Relaxed structures: R-3m TlSbTe2(10-14) on Pm-3m CsPbCl3(100)

4 cells of TlSbTe2(10-14) on 5 of CsPbCl3(100), with [04-4-1] along [012]; the film is strained by +0.0% and −4.4% in the plane and +0.3% along its normal. The learned potential PET-MAD placed the film on the substrate, for up to three pairs of terminations. DFT then relaxed up to 6 Å on each side of the interface, with the rest of the substrate held and the rest of the film rigid, and the same atoms of each slab alone.

The interface (60 Cl, 20 Cs, 20 Pb, 28 Sb, 56 Te and 28 Tl atoms), relaxed in r2SCAN+rVV10:
212
Lattice="5.6251 11.2503 0 -11.2503 5.6251 0 0 0 56" pbc="T T F"
Cl -2.85 2.801 6.886
Cl -8.475 8.427 6.886
Cl -2.85 8.427 6.886
Cl 2.775 8.427 6.886
Cl -2.85 14.052 6.886
Cs -5.633 5.624 7.431
Cs -0.008 5.624 7.431
Cs -5.633 11.249 7.431
Cs -0.008 11.249 7.431
Cs 5.617 11.249 7.431
Pb -2.825 2.815 9.656
Pb -8.45 8.44 9.656
Pb -2.825 8.44 9.656
Pb 2.801 8.44 9.656
Pb -2.825 14.065 9.656
Cl -0.009 2.798 9.795
Cl -8.457 5.627 9.79
Cl -2.832 5.626 9.79
Cl 2.793 5.627 9.79
Cl -5.634 8.424 9.795
Cl -0.009 8.424 9.795
Cl -2.832 11.252 9.79
Cl 2.793 11.252 9.79
Cl -5.634 14.049 9.795
Cl -0.009 14.049 9.795
Cs 0 0 12.582
Cl -2.813 2.813 12.582
Cs -5.625 5.625 12.582
Cs 0 5.625 12.582
Cl -8.438 8.438 12.582
Cl -2.813 8.438 12.582
Cl 2.813 8.438 12.582
Cs -5.625 11.25 12.582
Cs 0 11.25 12.582
Cl -2.813 14.063 12.582
Cl -5.625 2.813 15.394
Pb -2.813 2.813 15.394
Cl 0 2.813 15.394
Cl -8.438 5.625 15.394
Cl -2.813 5.625 15.394
Cl 2.813 5.625 15.394
Pb -8.438 8.438 15.394
Cl -5.625 8.438 15.394
Pb -2.813 8.438 15.394
Cl 0 8.438 15.394
Pb 2.813 8.438 15.394
Cl -2.813 11.25 15.394
Cl 2.813 11.25 15.394
Cl -5.625 14.063 15.394
Pb -2.813 14.063 15.394
Cs 0 0 18.207
Cl -2.813 2.813 18.207
Cs -5.625 5.625 18.207
Cs 0 5.625 18.207
Cl -8.438 8.438 18.207
Cl -2.813 8.438 18.207
Cl 2.813 8.438 18.207
Cs -5.625 11.25 18.207
Cs 0 11.25 18.207
Cl -2.813 14.063 18.207
Cl -5.625 2.813 21.02
Pb -2.813 2.813 21.02
Cl 0 2.813 21.02
Cl -8.438 5.625 21.02
Cl -2.813 5.625 21.02
Cl 2.813 5.625 21.02
Pb -8.438 8.438 21.02
Cl -5.625 8.438 21.02
Pb -2.813 8.438 21.02
Cl 0 8.438 21.02
Pb 2.813 8.438 21.02
Cl -2.813 11.25 21.02
Cl 2.813 11.25 21.02
Cl -5.625 14.063 21.02
Pb -2.813 14.063 21.02
Cs -5.387 5.759 23.683
Cs -0.276 11.284 23.708
Cs 0.116 5.457 23.834
Cs 5.608 11.221 23.779
Cl -3.109 13.746 23.82
Cl -2.607 3.05 23.863
Cl 3.281 8.299 23.897
Cl -8.471 8.646 23.859
Cl -2.942 8.564 23.914
Cs -5.607 11.113 23.855
Cl -8.209 5.657 25.788
Cl 0.074 8.337 25.755
Cl 2.506 11.265 25.923
Cl -5.613 2.926 25.975
Cl -5.57 8.246 26.341
Cl 0.001 2.568 26.371
Cl -2.807 5.638 26.413
Cl -8.119 11.284 26.39
Pb -2.783 2.789 26.547
Pb 2.823 8.472 26.515
Cl -2.923 11.293 26.511
Pb -2.812 14.16 26.536
Pb -8.406 8.36 26.581
Pb -2.605 8.487 26.68
Cl -5.617 14.686 26.685
Tl -5.79 5.508 28.267
Tl 0.812 12.218 28.752
Te -0.602 9.537 29.51
Te 0.866 5.208 29.574
Te -8.885 6.71 29.649
Tl -7.305 9.644 29.661
Te -1.873 13.864 29.725
Sb -0.241 2.474 29.881
Te -3.225 3.905 29.937
Sb -1.8 6.457 29.896
Te -4.493 8.139 29.886
Tl 2.282 8.087 29.904
Te 3.838 11.003 29.871
Sb -3.094 11.113 29.869
Te -5.933 12.495 29.861
Sb -4.693 15.271 29.881
Te -0.354 2.49 32.766
Te -1.733 6.725 32.756
Sb -4.462 8.17 32.803
Tl -0.265 9.629 32.773
Te -3.177 11.029 32.755
Sb 3.866 11.009 32.837
Sb -5.912 12.424 32.82
Te -4.63 15.228 32.761
Sb -3.134 3.928 32.913
Tl 1.204 5.329 32.858
Tl -8.62 6.799 32.901
Tl -1.659 13.899 32.94
Te -5.702 5.451 33.048
Te -7.101 9.642 33.013
Te 1.252 12.486 33.025
Te 2.66 8.233 33.084
Te -2.904 4.037 36.024
Te -4.31 8.256 36.024
Te 4.127 11.069 36.024
Te -5.717 12.475 36.024
Tl 0.035 2.679 36.161
Sb -5.588 5.492 36.16
Tl -1.371 6.898 36.161
Sb 2.849 8.304 36.16
Sb -6.995 9.71 36.16
Tl -2.777 11.117 36.161
Sb 1.443 12.523 36.16
Tl -4.184 15.336 36.161
Te 1.568 5.535 36.292
Te -8.276 6.941 36.292
Te 0.162 9.754 36.292
Te -1.245 13.973 36.292
Te -5.537 5.503 39.245
Te 2.901 8.316 39.245
Te -6.943 9.722 39.245
Te 1.494 12.535 39.245
Tl -2.598 4.145 39.382
Sb 1.623 5.551 39.38
Sb -8.221 6.958 39.38
Tl -4.004 8.364 39.382
Sb 0.216 9.77 39.38
Tl 4.434 11.177 39.382
Tl -5.41 12.583 39.382
Sb -1.19 13.989 39.38
Te 0.341 2.782 39.512
Te -1.065 7.001 39.512
Te -2.471 11.22 39.512
Te -3.877 15.439 39.512
Te 1.674 5.563 42.465
Te -8.17 6.969 42.465
Te 0.268 9.782 42.465
Te -1.139 14.001 42.465
Sb 0.396 2.799 42.601
Tl -5.231 5.612 42.602
Sb -1.01 7.018 42.601
Tl 3.207 8.424 42.602
Tl -6.637 9.83 42.602
Sb -2.417 11.237 42.601
Tl 1.801 12.643 42.602
Sb -3.823 15.455 42.601
Te -2.292 4.248 42.733
Te -3.698 8.467 42.733
Te 4.74 11.28 42.733
Te -5.104 12.686 42.733
Te 0.583 2.856 45.751
Tl 2.1 5.704 45.82
Tl -7.744 7.111 45.82
Te -0.823 7.074 45.751
Tl 0.694 9.923 45.82
Te -2.229 11.293 45.751
Tl -0.712 14.142 45.82
Te -3.636 15.512 45.751
Sb -2.048 4.328 45.925
Sb -3.454 8.546 45.925
Sb 4.983 11.359 45.925
Sb -4.861 12.765 45.925
Te -4.796 5.748 45.955
Te 3.641 8.56 45.955
Te -6.202 9.967 45.955
Te 2.235 12.779 45.955
Sb -4.907 5.729 48.829
Sb 3.531 8.542 48.829
Sb -6.313 9.948 48.829
Sb 2.125 12.761 48.829
Te -2.078 4.311 48.861
Te -3.484 8.53 48.861
Te 4.953 11.342 48.861
Te -4.891 12.749 48.861
Tl 0.827 2.941 49.102
Te 2.371 5.797 49.116
Te -7.473 7.203 49.116
Tl -0.579 7.16 49.102
Te 0.965 10.016 49.116
Tl -1.985 11.379 49.102
Te -0.442 14.235 49.116
Tl -3.392 15.598 49.102

The strained slab of R-3m TlSbTe2(10-14) alone (28 Sb, 56 Te and 28 Tl atoms), relaxed in r2SCAN+rVV10:
112
Lattice="5.6251 11.2503 0 -11.2503 5.6251 0 0 0 33.6" pbc="T T F"
Te -1.868 13.757 7.05
Te 0.946 5.32 7.051
Tl -5.965 5.36 7.086
Te -8.898 6.725 7.051
Tl 2.473 8.174 7.085
Te -0.461 9.538 7.05
Tl -7.371 9.579 7.085
Tl 1.066 12.392 7.083
Te -3.022 3.996 7.307
Te -4.429 8.215 7.307
Te 4.009 11.029 7.307
Te -5.835 12.434 7.306
Sb -0.243 2.583 7.356
Sb -1.651 6.801 7.356
Sb -3.058 11.019 7.355
Sb -4.464 15.238 7.355
Te -0.321 2.554 10.231
Te -1.728 6.772 10.232
Te -3.135 10.991 10.231
Te -4.541 15.21 10.231
Sb -3.067 3.982 10.253
Tl 1.223 5.413 10.297
Tl -8.62 6.818 10.297
Sb -4.474 8.201 10.254
Tl -0.184 9.632 10.297
Sb 3.964 11.015 10.253
Sb -5.88 12.421 10.253
Tl -1.59 13.849 10.297
Te -5.701 5.447 10.464
Te 2.737 8.262 10.464
Te -7.107 9.667 10.464
Te 1.33 12.48 10.464
Te -2.843 4.056 13.449
Te -4.249 8.275 13.449
Te 4.189 11.088 13.449
Te -5.655 12.494 13.449
Tl 0.097 2.699 13.586
Sb -5.527 5.511 13.585
Tl -1.31 6.917 13.586
Sb 2.911 8.323 13.585
Sb -6.933 9.73 13.585
Tl -2.716 11.136 13.586
Sb 1.504 12.542 13.585
Tl -4.122 15.355 13.586
Te 1.629 5.554 13.716
Te -8.215 6.96 13.716
Te 0.223 9.773 13.716
Te -1.183 13.992 13.716
Te -5.476 5.522 16.669
Te 2.962 8.335 16.669
Te -6.882 9.741 16.669
Te 1.556 12.554 16.669
Tl -2.536 4.165 16.806
Sb 1.684 5.571 16.805
Sb -8.16 6.977 16.805
Tl -3.942 8.383 16.806
Sb 0.278 9.79 16.805
Tl 4.495 11.196 16.806
Tl -5.349 12.602 16.806
Sb -1.128 14.008 16.805
Te 0.403 2.801 16.937
Te -1.004 7.02 16.937
Te -2.41 11.239 16.937
Te -3.816 15.458 16.937
Te 1.735 5.582 19.89
Te -8.109 6.989 19.89
Te 0.329 9.801 19.89
Te -1.077 14.02 19.89
Sb 0.457 2.818 20.025
Tl -5.169 5.631 20.027
Sb -0.949 7.037 20.025
Tl 3.269 8.443 20.027
Tl -6.575 9.85 20.027
Sb -2.355 11.256 20.025
Tl 1.862 12.662 20.027
Sb -3.761 15.475 20.025
Te -2.23 4.268 20.157
Te -3.637 8.486 20.157
Te 4.801 11.299 20.157
Te -5.043 12.705 20.157
Te 0.645 2.875 23.175
Tl 2.162 5.724 23.244
Tl -7.682 7.13 23.244
Te -0.762 7.094 23.175
Tl 0.756 9.942 23.244
Te -2.168 11.313 23.175
Tl -0.651 14.161 23.244
Te -3.574 15.532 23.175
Sb -1.987 4.347 23.35
Sb -3.393 8.566 23.35
Sb 5.045 11.378 23.35
Sb -4.799 12.785 23.35
Te -4.735 5.767 23.379
Te 3.703 8.58 23.379
Te -6.141 9.986 23.379
Te 2.297 12.799 23.379
Te -2.017 4.33 26.286
Sb -4.845 5.749 26.253
Te -3.423 8.549 26.286
Sb 3.593 8.561 26.253
Sb -6.251 9.968 26.253
Te 5.015 11.362 26.286
Te -4.829 12.768 26.286
Sb 2.186 12.78 26.253
Te -6.005 3.004 26.541
Tl 0.889 2.961 26.527
Te 2.432 5.816 26.541
Te -7.412 7.222 26.541
Tl -0.517 7.179 26.527
Te 1.026 10.035 26.541
Tl -1.924 11.398 26.527
Tl -3.33 15.617 26.527

The interface (60 Cl, 20 Cs, 20 Pb, 28 Sb, 56 Te and 28 Tl atoms), relaxed in r2SCAN+rVV10:
212
Lattice="5.6251 11.2503 0 -11.2503 5.6251 0 0 0 56" pbc="T T F"
Pb -2.824 2.806 6.953
Pb -8.449 8.431 6.953
Pb -2.824 8.431 6.953
Pb 2.801 8.431 6.953
Pb -2.824 14.056 6.953
Cl -0.003 2.8 7.347
Cl -8.445 5.62 7.347
Cl -2.82 5.62 7.347
Cl 2.805 5.62 7.347
Cl -5.628 8.426 7.347
Cl -0.003 8.426 7.347
Cl -2.82 11.245 7.347
Cl 2.805 11.245 7.347
Cl -5.628 14.051 7.347
Cl -0.003 14.051 7.347
Cl -2.815 2.803 9.628
Cl -8.44 8.428 9.628
Cl -2.815 8.428 9.628
Cl 2.81 8.428 9.628
Cl -2.815 14.053 9.628
Cs -5.627 5.618 9.675
Cs -0.002 5.618 9.675
Cs -5.627 11.243 9.675
Cs -0.002 11.243 9.675
Cs -5.627 16.868 9.675
Cl -5.625 2.813 12.499
Pb -2.813 2.813 12.499
Cl 0 2.813 12.499
Cl -8.438 5.625 12.499
Cl -2.813 5.625 12.499
Cl 2.813 5.625 12.499
Pb -8.438 8.438 12.499
Cl -5.625 8.438 12.499
Pb -2.813 8.438 12.499
Cl 0 8.438 12.499
Pb 2.813 8.438 12.499
Cl -2.813 11.25 12.499
Cl 2.813 11.25 12.499
Cl -5.625 14.063 12.499
Pb -2.813 14.063 12.499
Cs 0 0 15.312
Cl -2.813 2.813 15.312
Cs -5.625 5.625 15.312
Cs 0 5.625 15.312
Cl -8.438 8.438 15.312
Cl -2.813 8.438 15.312
Cl 2.813 8.438 15.312
Cs -5.625 11.25 15.312
Cs 0 11.25 15.312
Cl -2.813 14.063 15.312
Cl -5.625 2.813 18.124
Pb -2.813 2.813 18.124
Cl 0 2.813 18.124
Cl -8.438 5.625 18.124
Cl -2.813 5.625 18.124
Cl 2.813 5.625 18.124
Pb -8.438 8.438 18.124
Cl -5.625 8.438 18.124
Pb -2.813 8.438 18.124
Cl 0 8.438 18.124
Pb 2.813 8.438 18.124
Cl -2.813 11.25 18.124
Cl 2.813 11.25 18.124
Cl -5.625 14.063 18.124
Pb -2.813 14.063 18.124
Cs 0 0 20.937
Cl -2.813 2.813 20.937
Cs -5.625 5.625 20.937
Cs 0 5.625 20.937
Cl -8.438 8.438 20.937
Cl -2.813 8.438 20.937
Cl 2.813 8.438 20.937
Cs -5.625 11.25 20.937
Cs 0 11.25 20.937
Cl -2.813 14.063 20.937
Cl -5.607 2.828 23.414
Cl 0.011 2.922 23.417
Cl -0.015 8.379 23.4
Cl 2.799 11.27 23.393
Cl -2.888 11.26 23.516
Pb -2.806 2.818 23.755
Cl -2.856 5.628 23.781
Pb -2.823 8.448 23.848
Pb 2.794 8.482 23.8
Pb -2.784 14.075 23.775
Cl -5.623 14.184 23.752
Cl -8.423 5.641 23.87
Pb -8.461 8.465 23.941
Cl -8.221 11.287 23.934
Cl -5.626 8.373 24.519
Cs 0.074 11.269 25.851
Cs 0.049 5.824 26.03
Cs 5.325 11.395 25.96
Cs -5.321 11.505 26.144
Cs -5.564 5.212 26.15
Cl -2.05 8.585 26.494
Cl -2.42 13.752 26.548
Cl -3.207 2.557 26.556
Cl -9.342 8.477 26.551
Cl 2.668 8.937 26.573
Te -2.444 5.444 29.449
Tl 0.478 3.887 29.519
Tl -9.322 5.424 29.502
Tl -1.073 8.371 29.513
Tl -2.401 12.637 29.526
Te -5.399 13.874 29.463
Te -1.063 1.108 29.617
Te -3.969 9.764 29.585
Sb -3.605 2.655 29.776
Te -6.383 4.143 29.83
Te 1.865 6.883 29.815
Sb 3.21 9.616 29.783
Te 0.527 11.195 29.78
Sb -5.025 6.966 29.891
Te -7.826 8.295 29.868
Sb -6.612 11.13 29.928
Te -3.701 2.666 32.694
Tl -2.158 5.516 32.719
Te 3.224 9.656 32.684
Tl -5.04 14.002 32.737
Tl -0.797 1.231 32.85
Sb -6.425 4.115 32.794
Te -5.087 6.922 32.767
Sb 1.851 6.911 32.792
Sb -7.886 8.303 32.798
Tl -3.648 9.841 32.816
Te -6.621 11.161 32.788
Sb 0.522 11.159 32.782
Te -9.082 5.564 32.93
Te 0.722 4.098 32.959
Te -0.747 8.419 32.984
Te -2.091 12.659 32.982
Te -6.314 4.167 35.953
Te 2.124 6.98 35.953
Te -7.72 8.386 35.953
Te 0.717 11.198 35.953
Tl -3.375 2.809 36.091
Sb 0.846 4.215 36.089
Sb -8.998 5.622 36.089
Tl -4.781 7.028 36.091
Sb -0.561 8.434 36.089
Tl 3.657 9.841 36.091
Tl -6.187 11.247 36.091
Sb -1.967 12.653 36.089
Te -0.436 1.446 36.221
Te -1.842 5.665 36.221
Te -3.248 9.884 36.221
Te -4.655 14.103 36.221
Te 0.897 4.227 39.174
Te -8.947 5.633 39.174
Te -0.509 8.446 39.174
Te -1.916 12.665 39.174
Sb -0.381 1.462 39.31
Tl -6.008 4.275 39.311
Sb -1.787 5.681 39.31
Tl 2.43 7.088 39.311
Tl -7.414 8.494 39.311
Sb -3.194 9.9 39.31
Tl 1.024 11.307 39.311
Sb -4.6 14.119 39.31
Te -3.069 2.912 39.442
Te -4.475 7.131 39.442
Te 3.963 9.944 39.442
Te -5.881 11.35 39.442
Te -0.33 1.474 42.394
Te -1.736 5.693 42.394
Te -3.142 9.912 42.394
Te -4.549 14.131 42.394
Sb -3.014 2.929 42.53
Tl 1.203 4.335 42.532
Tl -8.64 5.742 42.532
Sb -4.42 7.148 42.53
Tl -0.203 8.554 42.532
Sb 4.018 9.96 42.53
Sb -5.827 11.366 42.53
Tl -1.609 12.773 42.532
Te -5.702 4.378 42.662
Te 2.736 7.191 42.662
Te -7.108 8.597 42.662
Te 1.33 11.41 42.662
Tl 0.097 1.615 45.749
Te -2.827 2.986 45.68
Tl -1.309 5.834 45.749
Te -4.233 7.204 45.68
Te 4.205 10.017 45.68
Tl -2.716 10.053 45.749
Te -5.639 11.423 45.68
Tl -4.122 14.272 45.749
Sb -5.458 4.457 45.854
Te 1.638 4.471 45.884
Te -8.206 5.878 45.884
Sb 2.98 7.27 45.854
Sb -6.864 8.676 45.854
Te 0.231 8.69 45.884
Sb 1.573 11.489 45.854
Te -1.175 12.909 45.884
Te -5.488 4.441 48.79
Sb 1.527 4.453 48.758
Sb -8.316 5.859 48.758
Te 2.95 7.253 48.79
Te -6.894 8.66 48.79
Sb 0.121 8.672 48.758
Te 1.543 11.472 48.79
Sb -1.285 12.891 48.758
Te 0.367 1.708 49.045
Tl -2.583 3.071 49.032
Te -1.039 5.927 49.045
Tl -3.989 7.29 49.032
Te -2.445 10.146 49.045
Tl 4.449 10.103 49.032
Tl -5.395 11.509 49.032
Te -3.852 14.365 49.045
